Relaxed structures from a DFT study of an O vacancy holding one H in amorphous In-Ga-Zn oxide (In:Ga:Zn = 1:3:2)

They can include metastable forms and reference structures, such as a clean host or a free molecule. Learned potentials proposed many of the starting structures, and made any amorphous part.

A periodic cell (Ga36HIn12O95Zn24, charge -1), relaxed in HSE06:
168
Lattice="12.8426 0 0 0 12.8426 0 0 0 12.8426" pbc="T T T"
In 2.166 3.165 0.106
O 8.548 11.825 0.142
Ga 10.455 12.094 0.192
O 7.084 1.367 0.318
Ga 5.951 2.858 0.35
O 3.953 8.695 0.331
Zn 0.074 5.87 0.374
O 6.365 9.917 0.434
In 8.847 2.592 0.475
In 3.457 6.552 0.473
Zn 10.126 7.824 0.544
Zn 12.005 2.876 0.648
O 7.29 4.079 0.705
O 0.801 12.114 0.757
O 10.386 3.837 0.94
O 1.509 7.051 0.969
O 2.228 1.381 1.239
O 4.432 3.013 1.316
O 0.638 4.16 1.279
In 7.351 6.12 1.28
O 11.357 6.565 1.326
Zn 0.601 8.609 1.321
In 4.447 10.59 1.316
Ga 7.286 12.675 1.373
O 9.691 9.361 1.571
Zn 7.76 9.567 1.809
O 5.42 12.544 1.924
O 10.789 12.053 2.027
Zn 4.092 1.21 2.05
Ga 10.494 5.178 2.189
O 4.136 5.8 2.277
O 6.952 7.828 2.313
O 8.876 1.477 2.446
Ga 1.075 11.353 2.404
O 12.678 9.937 2.464
O 2.68 10.508 2.549
Ga 10.867 10.258 2.584
Zn 1.007 1.652 2.745
O 11.89 1.983 2.697
O 7.783 11.493 2.725
O 8.799 5.564 2.756
Zn 5.061 4.088 2.914
Ga 10.564 0.779 2.96
Zn 0.606 4.915 3.066
O 5.141 9.821 3.286
O 6.272 2.478 3.381
O 1.116 12.716 3.643
O 11.508 4.787 3.714
Zn 6.004 11.504 3.703
Ga 3.279 6.194 3.824
O 1.471 6.474 3.788
Zn 5.873 7.983 3.848
O 3.451 1.745 3.882
Ga 8.024 2.201 3.933
O 1.097 3.224 4.027
O 6.314 5.272 4.246
O 10.264 10.218 4.293
Zn 8.921 11.647 4.44
Zn 12.026 3.034 4.534
Ga 8.148 5.223 4.465
In 3.383 9.809 4.462
O 3.755 4.522 4.593
Ga 2.567 0.192 4.742
O 10.201 0.314 4.669
O 4 7.639 4.723
O 4.394 12.33 4.705
O 8.869 3.551 4.841
In 5.383 1.334 4.912
O 11.839 7.63 4.9
Ga 2.596 3.14 5.137
Ga 0.828 7.632 5.099
O 1.454 9.357 5.184
Zn 10.987 5.928 5.275
O 7.199 11.429 5.338
O 7.503 1.337 5.525
O 6.952 8.373 5.483
Ga 10.906 9.063 5.531
O 9.093 6.344 5.593
Ga 5.419 4.622 5.769
O 2.4 11.584 5.977
O 2.222 1.482 6.054
Ga 6.467 9.957 6.212
O 4.634 10.07 6.224
O 4.924 2.861 6.262
Zn 11.124 0.278 6.383
O 12.022 2.237 6.457
Ga 8.309 7.703 6.546
O 11.998 5.007 6.624
O 1.609 6.845 6.56
Ga 0.836 10.701 6.551
Zn 8.109 2.974 6.735
Zn 3.531 7.279 6.688
O 12.037 9.81 6.744
O 7.012 4.58 6.839
O 9.594 8.954 6.816
Ga 4.118 11.767 6.792
O 1.802 3.869 6.851
O 5.362 0.276 7.009
O 4.587 5.668 7.058
In 7.597 12.644 7.145
Ga 1.012 2.184 7.221
O 12.764 12.332 7.17
O 9.628 12.233 7.294
Ga 11.293 3.615 7.572
Ga 0.738 5.573 7.61
O 7.061 10.601 7.822
Ga 5.363 1.926 7.85
Zn 10.303 10.556 7.881
O 9.547 3.405 8.035
O 7.181 1.731 8.244
Zn 3.432 4.459 8.175
O 7.409 7.581 8.166
O 3.817 8.293 8.321
O 1.246 10.048 8.296
In 6.409 5.789 8.372
Zn 12.559 8.742 8.447
O 12.543 6.842 8.627
O 3.698 11.556 8.578
Ga 2.976 9.875 8.787
O 1.066 1.577 8.937
O 4.196 2.833 8.902
O 1.977 5.325 9.034
O 12.331 3.912 9.061
In 0.195 12.452 9.186
In 7.066 9.3 9.404
O 11.403 10.071 9.445
Ga 9.001 3.888 9.742
O 4.837 5.789 9.721
O 11.493 1.094 9.846
Ga 4.226 7.531 9.946
O 7.59 5.097 10.027
Ga 11.613 5.994 9.996
Ga 12.773 2.482 10.149
O 10.29 7.365 10.078
Zn 7.212 1.222 10.196
O 5.351 0.732 10.258
O 8.668 12.712 10.303
O 3.469 9.852 10.535
Ga 4.284 2.178 10.613
O 10.281 4.845 10.592
O 5.823 8.194 10.647
O 8.74 9.747 10.607
O 6.401 10.957 10.602
In 4.503 11.692 10.623
Ga 10.45 9.072 10.668
Ga 9.974 1.048 10.809
Ga 1.825 5.791 10.763
O 8.711 2.464 10.885
Zn 8.93 6.31 11
O 2.808 7.325 11.1
O 0.931 12.154 11.053
Zn 5.848 5.167 11.265
O 0.084 5.911 11.296
Ga 8.014 11.3 11.32
O 5.493 3.272 11.469
O 2.837 1.657 11.551
O 0.271 2.637 11.912
Zn 2.379 9.142 11.917
O 2.815 4.888 12.076
H 10.975 8.921 12.174
Ga 12.677 11.189 12.262
O 0.598 9.523 12.42
Ga 2.132 0.135 12.521
Ga 5.712 8.399 12.494
O 10.35 1.127 12.648
O 3.624 11.857 12.554
O 5.631 6.488 12.745
O 8.536 7.016 12.683

A periodic cell (Ga36HIn12O95Zn24, charge +1), relaxed in r2SCAN:
168
Lattice="12.8426 0 0 0 12.8426 0 0 0 12.8426" pbc="T T T"
Ga 2.645 0.174 0.132
In 2.066 3.055 0.115
O 8.33 11.79 0.092
O 7.115 1.382 0.204
Ga 6.007 2.858 0.32
Zn 10.162 7.788 0.279
In 8.906 2.606 0.392
Zn 0.132 5.74 0.392
O 4.026 8.523 0.357
O 6.421 9.781 0.363
In 3.551 6.295 0.478
O 1.238 11.852 0.549
Zn 12 2.744 0.665
O 7.35 4.086 0.655
O 10.459 3.877 0.884
O 1.591 6.997 0.86
O 4.501 3.061 1.289
O 0.633 4.088 1.297
In 7.369 6.088 1.318
O 11.457 6.652 1.304
O 9.775 9.345 1.329
O 2.345 1.414 1.446
Zn 0.251 8.257 1.383
In 4.618 10.425 1.36
Ga 7.362 12.754 1.42
Zn 7.84 9.518 1.727
O 10.857 11.942 1.768
O 5.542 12.581 2.011
Zn 4.388 1.326 2.234
Ga 10.572 5.21 2.179
O 8.796 1.358 2.333
O 4.206 5.776 2.333
O 6.986 7.808 2.323
Ga 1.195 11.128 2.329
O 12.704 9.825 2.417
Ga 10.889 10.192 2.471
O 2.836 10.39 2.527
O 11.877 1.869 2.582
Ga 10.532 0.642 2.738
O 8.872 5.567 2.743
O 7.857 11.401 2.682
Zn 0.984 1.509 2.848
Zn 5.141 4.081 2.935
Zn 0.68 4.811 3.128
O 6.275 2.383 3.384
O 5.279 9.772 3.353
O 1.217 12.526 3.553
O 11.561 4.749 3.708
Zn 6.088 11.507 3.708
O 1.488 6.433 3.777
O 3.529 1.701 3.949
Ga 8.057 2.118 3.923
Ga 3.306 6.171 3.868
Zn 5.955 7.919 3.898
O 1.08 3.097 4.023
O 6.331 5.234 4.203
O 10.228 10.142 4.171
Zn 8.916 11.582 4.375
O 10.13 0.295 4.476
Zn 11.959 2.946 4.472
Ga 8.176 5.168 4.451
In 3.5 9.771 4.506
O 3.75 4.468 4.594
Ga 2.655 0.053 4.706
O 4.476 12.246 4.726
O 8.919 3.494 4.771
O 4.034 7.603 4.793
O 11.817 7.595 4.78
In 5.412 1.289 5.031
Ga 0.802 7.664 5.025
O 1.49 9.364 5.039
Ga 2.608 3.016 5.156
Zn 11.035 5.887 5.279
O 7.251 11.487 5.372
O 7.045 8.335 5.508
Ga 10.893 9.038 5.452
O 7.519 1.382 5.585
O 9.14 6.27 5.588
Ga 5.362 4.607 5.756
O 2.197 1.291 5.999
O 2.522 11.446 5.992
Zn 11.05 0.267 6.161
Ga 6.632 9.959 6.206
O 4.887 2.84 6.344
O 4.801 9.981 6.332
O 11.953 2.279 6.377
Ga 0.831 10.729 6.366
O 1.499 6.984 6.598
Ga 8.354 7.595 6.576
O 12.103 9.776 6.556
O 7.011 4.644 6.724
Zn 8.09 3.022 6.767
O 1.808 3.657 6.786
O 11.964 5.176 6.819
Zn 3.449 7.326 6.751
O 9.656 8.861 6.823
O 12.741 12.398 6.767
Ga 4.171 11.629 6.902
O 5.352 0.212 7.115
Ga 0.957 1.981 7.14
O 4.505 5.686 7.054
In 7.596 12.781 7.222
O 9.623 12.356 7.277
Ga 11.343 3.625 7.601
Ga 0.509 5.967 7.778
O 7.445 10.527 7.811
Zn 9.63 10.536 7.896
Ga 5.238 1.885 7.981
O 9.547 3.525 7.998
Zn 3.204 4.389 7.985
O 7.471 7.506 8.233
O 7.093 1.894 8.288
In 6.367 5.722 8.327
O 1.022 10.336 8.306
Zn 12.276 9.059 8.354
O 3.494 8.329 8.496
O 3.724 11.32 8.681
O 0.883 1.311 8.841
O 12.415 7.244 8.837
In 12.503 12.24 8.829
O 3.998 2.874 8.923
O 1.832 5.391 8.95
Ga 2.625 9.884 9.025
O 12.146 3.737 9.222
O 11.169 10.475 9.255
In 7.015 9.258 9.406
Ga 9.193 4.117 9.702
O 4.816 5.654 9.704
O 11.325 0.955 9.784
Ga 4.176 7.348 9.886
O 5.226 0.786 10.042
O 7.555 5.073 10.007
Ga 12.694 2.262 10.103
O 10.112 5.638 10.218
O 8.34 0.081 10.281
Zn 7.063 1.613 10.297
Ga 11.598 6.708 10.39
O 8.686 9.945 10.518
O 6.207 10.889 10.508
Ga 4.191 2.209 10.606
O 5.689 8.173 10.598
In 4.397 11.777 10.604
Ga 1.786 5.65 10.734
Ga 9.825 1.055 10.752
O 0.388 12.126 10.838
O 8.922 2.715 10.907
O 2.578 10.231 10.874
Zn 8.582 6.483 10.975
Ga 10.511 10.011 10.988
O 2.829 7.15 11.095
Zn 5.896 5.053 11.215
Ga 7.764 11.426 11.238
O 0.071 5.845 11.335
O 10.811 8.167 11.26
O 5.644 3.12 11.353
H 12.807 12.813 11.375
O 2.898 1.52 11.674
O 0.227 2.377 11.914
Ga 1.046 10.777 11.877
O 2.816 4.691 11.981
Zn 2.285 8.55 12.299
O 0.461 9.186 12.426
Ga 5.762 8.248 12.473
O 10.282 0.942 12.572
O 8.356 7.172 12.647
O 5.65 6.332 12.694
O 4.003 11.862 12.655
Ga 10.233 11.835 12.833

A periodic cell (Ga36HIn12O95Zn24, charge +1), relaxed in HSE06:
168
Lattice="12.8426 0 0 0 12.8426 0 0 0 12.8426" pbc="T T T"
Ga 10.207 11.834 0
Ga 2.659 0.193 0.12
In 2.041 3.061 0.091
O 8.306 11.777 0.073
O 7.124 1.39 0.238
Ga 6.023 2.869 0.325
Zn 10.176 7.792 0.288
O 4.008 8.517 0.349
In 8.907 2.599 0.411
Zn 0.128 5.754 0.392
O 6.393 9.758 0.383
In 3.548 6.3 0.491
O 1.262 11.864 0.546
O 7.364 4.096 0.644
Zn 12.001 2.749 0.681
O 10.452 3.864 0.898
O 1.593 7.004 0.853
O 4.53 3.066 1.298
O 0.63 4.094 1.292
In 7.387 6.093 1.307
O 11.448 6.637 1.312
O 9.783 9.357 1.326
O 2.353 1.438 1.422
Zn 0.284 8.285 1.388
In 4.601 10.418 1.354
Ga 7.328 12.729 1.397
Zn 7.84 9.504 1.72
O 10.84 11.948 1.768
O 5.519 12.566 1.991
Zn 4.398 1.341 2.241
Ga 10.565 5.201 2.185
O 4.184 5.779 2.339
O 7.007 7.789 2.336
Ga 1.208 11.142 2.321
O 8.819 1.388 2.355
O 12.71 9.849 2.416
Ga 10.893 10.201 2.468
O 2.833 10.38 2.525
O 11.893 1.856 2.59
Ga 10.534 0.648 2.746
O 8.864 5.551 2.743
O 7.843 11.411 2.669
Zn 1.009 1.521 2.843
Zn 5.126 4.086 2.947
Zn 0.668 4.817 3.129
O 5.262 9.769 3.345
O 6.265 2.369 3.387
O 1.245 12.536 3.538
O 11.55 4.745 3.717
Zn 6.074 11.501 3.699
O 1.486 6.438 3.785
Ga 8.043 2.125 3.92
Ga 3.299 6.17 3.877
Zn 5.958 7.928 3.896
O 3.523 1.708 3.953
O 1.085 3.108 4.022
O 6.324 5.221 4.221
O 10.227 10.127 4.161
Ga 8.168 5.173 4.45
Zn 8.913 11.573 4.356
O 10.149 0.264 4.474
Zn 11.976 2.942 4.473
In 3.496 9.758 4.5
O 3.744 4.472 4.606
Ga 2.663 0.058 4.706
O 4.481 12.269 4.724
O 8.887 3.498 4.784
O 4.027 7.602 4.793
O 11.82 7.595 4.802
In 5.406 1.298 5.029
Ga 0.804 7.665 5.037
O 1.505 9.358 5.053
Ga 2.603 3.016 5.157
Zn 11.028 5.891 5.293
O 7.248 11.477 5.361
O 7.041 8.344 5.511
Ga 10.895 9.044 5.454
O 7.507 1.374 5.573
O 9.125 6.274 5.59
Ga 5.357 4.609 5.769
O 2.179 1.291 5.986
O 2.523 11.454 5.989
Zn 11.04 0.249 6.172
Ga 6.619 9.964 6.201
O 4.887 2.836 6.338
O 4.791 9.995 6.312
O 11.959 2.281 6.385
Ga 0.839 10.729 6.375
O 12.119 9.766 6.546
O 1.497 6.975 6.602
Ga 8.352 7.609 6.572
O 6.993 4.637 6.748
Zn 8.093 3.029 6.765
O 1.816 3.64 6.791
O 11.963 5.175 6.834
Zn 3.446 7.316 6.755
O 9.654 8.872 6.819
O 12.729 12.38 6.787
Ga 4.166 11.631 6.902
O 5.345 0.211 7.116
Ga 0.954 1.976 7.141
O 4.503 5.68 7.066
In 7.584 12.776 7.185
O 9.595 12.352 7.277
Ga 11.346 3.622 7.607
Ga 0.506 5.972 7.785
O 7.413 10.527 7.807
Zn 9.614 10.54 7.917
Ga 5.245 1.888 7.963
O 9.552 3.527 8.005
Zn 3.2 4.376 7.994
O 7.46 7.513 8.224
O 7.092 1.875 8.271
In 6.378 5.728 8.332
Zn 12.282 9.065 8.348
O 1.037 10.331 8.302
O 3.506 8.335 8.497
O 3.737 11.316 8.685
O 0.876 1.303 8.838
O 12.415 7.248 8.838
In 12.51 12.236 8.837
O 4.021 2.863 8.928
O 1.819 5.375 8.957
Ga 2.636 9.886 9.024
O 12.138 3.713 9.228
O 11.181 10.479 9.255
In 7.007 9.258 9.396
Ga 9.202 4.12 9.706
O 4.838 5.666 9.702
O 11.333 0.935 9.806
Ga 4.185 7.349 9.88
O 7.567 5.082 10.006
O 5.239 0.774 10.068
Ga 12.694 2.246 10.104
O 10.126 5.637 10.214
O 8.354 0.088 10.283
Zn 7.076 1.608 10.271
Ga 11.6 6.716 10.389
O 8.696 9.954 10.463
O 6.215 10.874 10.516
Ga 4.211 2.199 10.608
O 5.69 8.18 10.594
In 4.418 11.769 10.6
Ga 1.784 5.654 10.735
Ga 9.83 1.062 10.76
O 0.383 12.117 10.84
O 8.928 2.717 10.904
O 2.579 10.228 10.866
Zn 8.601 6.479 10.975
Ga 10.512 10.012 10.979
O 2.832 7.147 11.072
Zn 5.904 5.054 11.215
Ga 7.783 11.426 11.205
O 0.075 5.864 11.334
O 10.815 8.174 11.259
O 5.645 3.121 11.364
H 12.789 12.796 11.368
O 2.9 1.538 11.666
O 0.221 2.38 11.913
Ga 1.069 10.789 11.88
O 2.797 4.71 12.004
Zn 2.275 8.534 12.268
O 0.472 9.211 12.437
Ga 5.735 8.246 12.466
O 10.26 0.936 12.577
O 3.991 11.857 12.635
O 5.646 6.339 12.7
O 8.38 7.154 12.652

A periodic cell (Ga36HIn12O95Zn24, charge +1), relaxed in r2SCAN:
168
Lattice="12.8426 0 0 0 12.8426 0 0 0 12.8426" pbc="T T T"
Ga 10.22 11.845 0.039
O 4.061 8.498 0.201
O 7.151 1.337 0.273
Ga 6.046 2.802 0.305
Zn 10.221 7.816 0.324
In 8.963 2.556 0.447
O 6.365 9.807 0.388
In 2.52 3.363 0.452
Zn 0.14 6.025 0.513
In 3.653 6.431 0.489
O 0.849 12.104 0.509
O 7.364 4.066 0.601
Zn 12.145 2.918 0.787
O 1.687 7.199 0.824
O 10.494 3.858 0.919
O 2.103 1.48 1.248
In 4.447 10.418 1.23
Ga 7.162 12.554 1.185
O 4.502 2.952 1.258
O 0.748 4.268 1.284
In 7.423 6.083 1.296
O 11.329 6.578 1.333
O 9.752 9.396 1.304
Zn 7.828 9.5 1.675
O 5.33 12.45 1.712
O 10.786 11.943 1.828
Zn 4.021 1.071 1.926
Zn 1.156 8.64 1.879
Ga 10.518 5.176 2.223
Ga 1.057 11.371 2.186
O 4.042 5.595 2.284
O 6.965 7.805 2.295
O 2.517 10.167 2.319
O 8.982 1.538 2.426
O 12.71 9.931 2.478
Ga 10.892 10.16 2.484
O 7.754 11.463 2.592
O 11.921 1.927 2.657
Ga 10.596 0.669 2.814
Zn 1.026 1.622 2.845
O 8.808 5.509 2.776
Zn 5.127 4.024 2.944
Zn 0.622 4.908 3.155
O 5.102 9.755 3.217
O 6.345 2.483 3.3
O 1.242 12.613 3.521
Zn 6.03 11.44 3.589
O 1.451 6.593 3.716
O 3.487 1.739 3.76
O 11.538 4.793 3.771
Ga 3.257 6.165 3.835
Ga 8.101 2.224 3.899
Zn 5.928 7.92 3.864
O 1.083 3.204 4.026
O 10.121 10.047 4.144
O 6.274 5.316 4.193
Zn 8.909 11.602 4.298
In 3.415 9.79 4.446
O 10.273 0.157 4.536
Zn 11.964 2.971 4.497
Ga 8.115 5.215 4.518
O 4.475 12.286 4.48
Ga 2.693 0.121 4.628
O 3.704 4.514 4.598
O 4.02 7.598 4.722
In 5.423 1.308 4.811
O 8.91 3.567 4.852
O 11.809 7.641 5.013
Ga 2.606 3.057 5.148
Ga 0.791 7.685 5.119
O 1.474 9.381 5.112
O 7.225 11.48 5.253
Zn 11.001 5.906 5.362
O 7.511 1.382 5.494
O 7.033 8.366 5.463
Ga 10.861 9.143 5.537
O 9.117 6.345 5.595
Ga 5.329 4.645 5.735
O 2.249 1.329 5.949
O 2.548 11.513 5.896
Ga 6.582 9.99 6.13
O 4.861 2.835 6.163
O 4.747 10.033 6.18
Zn 11.092 0.15 6.295
O 11.94 2.303 6.396
Ga 0.86 10.843 6.385
O 1.56 6.937 6.623
Ga 8.351 7.683 6.575
O 12.047 10.025 6.573
O 6.988 4.637 6.665
Zn 3.538 7.283 6.68
Zn 8.089 3.02 6.753
O 1.781 3.646 6.763
O 5.311 0.245 6.949
O 11.956 5.182 6.92
O 9.638 8.953 6.928
Ga 4.165 11.648 6.872
O 0.045 12.559 6.955
Ga 0.934 1.93 7.091
O 4.487 5.625 7.093
In 7.566 12.764 7.109
O 9.575 12.316 7.304
Ga 11.285 3.611 7.6
Ga 5.226 1.929 7.776
Ga 0.516 5.999 7.817
O 7.245 10.598 7.753
O 9.486 3.637 7.956
Zn 3.146 4.346 7.984
Zn 9.682 10.598 8.138
O 7.038 1.868 8.212
O 7.438 7.504 8.195
O 1.176 10.297 8.217
O 3.77 8.305 8.346
Zn 12.36 9.154 8.332
In 6.473 5.635 8.352
O 3.81 11.314 8.632
O 4.072 2.844 8.844
O 0.869 1.571 8.884
O 12.489 7.337 8.862
Ga 2.795 9.791 8.873
O 1.657 5.144 9.009
In 0.022 12.284 9.078
In 6.989 9.266 9.31
O 11.602 3.643 9.45
O 11.444 10.582 9.367
O 4.907 5.592 9.721
Ga 9.541 4.134 9.764
Ga 4.284 7.296 9.803
O 11.377 0.797 9.864
O 7.669 5.017 10.019
O 8.863 10.088 10.147
O 8.323 0.188 10.197
O 5.187 0.708 10.21
Zn 7.008 1.67 10.219
Ga 12.55 2.25 10.159
O 10.151 5.855 10.246
Ga 11.668 6.852 10.448
O 6.242 10.824 10.54
Ga 4.168 2.193 10.553
O 5.787 8.113 10.567
In 4.386 11.693 10.648
Ga 1.779 5.633 10.747
O 2.742 7.193 10.746
O 2.779 9.989 10.694
Ga 9.842 1.064 10.76
O 1.225 12.451 10.821
O 9.05 2.757 10.937
Zn 8.508 6.441 11.001
Ga 10.618 10.171 11.017
Ga 7.844 11.473 11.035
Zn 6.003 5.001 11.233
O 5.69 3.065 11.324
O 0.105 5.947 11.418
O 11.187 8.398 11.438
O 2.781 1.986 11.653
Ga 1.717 11.082 11.947
O 0.117 2.2 11.99
O 2.92 4.915 12.039
Zn 2.347 8.504 12.024
H 12.786 9.177 12.082
Ga 1.391 0.837 12.346
Ga 5.865 8.261 12.427
O 0.758 9.528 12.504
O 10.202 0.883 12.582
O 8.384 7.262 12.628
O 3.466 11.604 12.555
O 5.735 6.342 12.698
O 8.295 11.685 12.794

A periodic cell (Ga36HIn12O95Zn24, charge +1), relaxed in HSE06:
168
Lattice="12.8426 0 0 0 12.8426 0 0 0 12.8426" pbc="T T T"
Ga 10.192 11.849 0.049
O 4.047 8.493 0.196
O 7.15 1.348 0.311
Ga 6.045 2.808 0.311
Zn 10.243 7.82 0.341
In 2.52 3.362 0.437
O 6.348 9.787 0.393
In 8.957 2.562 0.462
Zn 0.152 6.019 0.506
In 3.654 6.434 0.502
O 0.879 12.108 0.5
O 7.357 4.075 0.605
Zn 12.146 2.92 0.792
O 1.692 7.203 0.818
O 10.49 3.848 0.933
O 2.101 1.494 1.233
In 4.442 10.413 1.225
Ga 7.135 12.544 1.178
O 4.496 2.961 1.252
O 0.758 4.263 1.282
In 7.431 6.093 1.287
O 11.341 6.562 1.338
O 9.76 9.404 1.307
Zn 7.828 9.488 1.667
O 5.311 12.441 1.702
O 10.77 11.953 1.83
Zn 4.017 1.084 1.929
Zn 1.166 8.662 1.851
Ga 10.517 5.172 2.225
Ga 1.07 11.377 2.174
O 4.057 5.62 2.293
O 6.978 7.794 2.308
O 2.521 10.169 2.31
O 8.995 1.571 2.446
O 12.713 9.95 2.456
Ga 10.899 10.175 2.479
O 7.736 11.469 2.585
O 11.929 1.916 2.666
Ga 10.591 0.677 2.82
Zn 1.038 1.624 2.842
O 8.806 5.506 2.77
Zn 5.115 4.026 2.959
Zn 0.615 4.906 3.156
O 5.081 9.757 3.214
O 6.331 2.48 3.305
O 1.268 12.615 3.503
Zn 6.016 11.436 3.589
O 1.459 6.579 3.73
O 3.48 1.744 3.765
O 11.53 4.79 3.776
Ga 3.261 6.162 3.843
Ga 8.084 2.23 3.904
Zn 5.928 7.927 3.865
O 1.086 3.206 4.026
O 10.137 10.046 4.137
O 6.276 5.306 4.223
Zn 8.905 11.589 4.279
In 3.41 9.775 4.446
O 10.27 0.145 4.532
Zn 11.977 2.969 4.495
Ga 8.117 5.221 4.505
O 4.481 12.313 4.485
Ga 2.694 0.122 4.63
O 3.709 4.509 4.596
O 4.016 7.596 4.724
In 5.415 1.322 4.812
O 8.879 3.57 4.861
O 11.814 7.639 5.013
Ga 2.605 3.055 5.143
Ga 0.795 7.682 5.117
O 1.482 9.375 5.105
O 7.225 11.469 5.249
Zn 11 5.911 5.372
O 7.494 1.378 5.489
O 7.028 8.373 5.468
Ga 10.867 9.139 5.529
O 9.106 6.343 5.599
Ga 5.329 4.646 5.755
O 2.228 1.328 5.94
O 2.546 11.513 5.89
Ga 6.571 9.991 6.129
O 4.857 2.833 6.162
O 4.741 10.046 6.161
Zn 11.08 0.133 6.294
O 11.95 2.313 6.402
Ga 0.863 10.84 6.391
O 1.549 6.94 6.626
Ga 8.35 7.692 6.569
O 12.061 10.002 6.564
O 6.966 4.621 6.71
Zn 3.528 7.27 6.684
Zn 8.089 3.026 6.764
O 1.794 3.638 6.761
O 11.957 5.184 6.931
O 9.636 8.959 6.911
Ga 4.16 11.65 6.866
O 5.303 0.243 6.953
O 0.025 12.532 6.966
Ga 0.936 1.946 7.091
O 4.478 5.62 7.099
In 7.553 12.756 7.08
O 9.551 12.317 7.304
Ga 11.289 3.612 7.605
O 7.218 10.599 7.749
Ga 5.229 1.929 7.765
Ga 0.514 6.006 7.823
O 9.495 3.631 7.967
Zn 3.149 4.335 7.992
Zn 9.689 10.601 8.134
O 7.032 1.84 8.207
O 7.44 7.513 8.19
O 1.187 10.292 8.21
O 3.771 8.306 8.34
Zn 12.372 9.16 8.333
In 6.497 5.647 8.37
O 3.82 11.305 8.626
O 4.081 2.825 8.849
O 0.85 1.566 8.874
O 12.49 7.34 8.864
Ga 2.801 9.79 8.864
O 1.657 5.147 9.01
In 0.011 12.292 9.08
In 6.995 9.271 9.303
O 11.607 3.632 9.448
O 11.447 10.586 9.368
O 4.932 5.607 9.717
Ga 9.561 4.131 9.77
Ga 4.291 7.3 9.792
O 11.373 0.791 9.884
O 7.682 5.027 10.03
O 8.863 10.088 10.134
O 8.331 0.196 10.225
O 5.175 0.692 10.25
Zn 6.985 1.632 10.206
Ga 12.545 2.241 10.159
O 10.172 5.853 10.237
Ga 11.677 6.86 10.449
O 6.256 10.822 10.533
Ga 4.168 2.183 10.559
O 5.782 8.131 10.554
In 4.4 11.668 10.636
Ga 1.785 5.64 10.745
O 2.75 7.191 10.728
O 2.776 9.989 10.678
Ga 9.844 1.077 10.781
O 1.214 12.45 10.815
O 9.084 2.774 10.958
Zn 8.545 6.432 11.013
Ga 10.617 10.174 11.013
Ga 7.855 11.469 11.027
Zn 6.011 4.995 11.233
O 5.682 3.059 11.334
O 0.115 5.957 11.411
O 11.195 8.405 11.436
O 2.764 2.002 11.639
Ga 1.73 11.088 11.932
O 0.106 2.191 11.987
Zn 2.347 8.498 12.003
O 2.911 4.933 12.055
H 12.797 9.191 12.078
Ga 1.384 0.842 12.336
Ga 5.835 8.264 12.411
O 0.77 9.537 12.49
O 3.484 11.579 12.531
O 10.179 0.884 12.6
O 8.423 7.233 12.646
O 5.736 6.356 12.695
O 8.271 11.681 12.791
